Relaxed crystal structures

K3VO4 (P63), relaxed in r2SCAN:
{"group": "P6_3", "cell": {"a": 8.801, "c": 5.368}, "sites": [["K", "6c", 0.3865, 0.3275, 0.25], ["V", "2b", "1/3", "2/3", 0.3156], ["O", "2b", "1/3", "2/3", 0.6319], ["O", "6c", 0.1618, 0.4647, 0.2277]]}

K3VO3(O2) (Cm), relaxed in r2SCAN:
{"group": "Cm", "cell": {"a": 7.459, "b": 8.198, "c": 6.202, "beta": 127.02}, "sites": [["K", "2a", 0.509, 0, 0.994], ["K", "4b", 0.9917, 0.2484, 0.4924], ["V", "2a", 0.0548, 0, 0.014], ["O", "2a", 0.7702, 0, 0.5674], ["O", "2a", 0.1242, 0, 0.3311], ["O", "2a", 0.7432, 0, 0.7854], ["O", "4b", 0.1737, 0.1691, 0.9935]]}
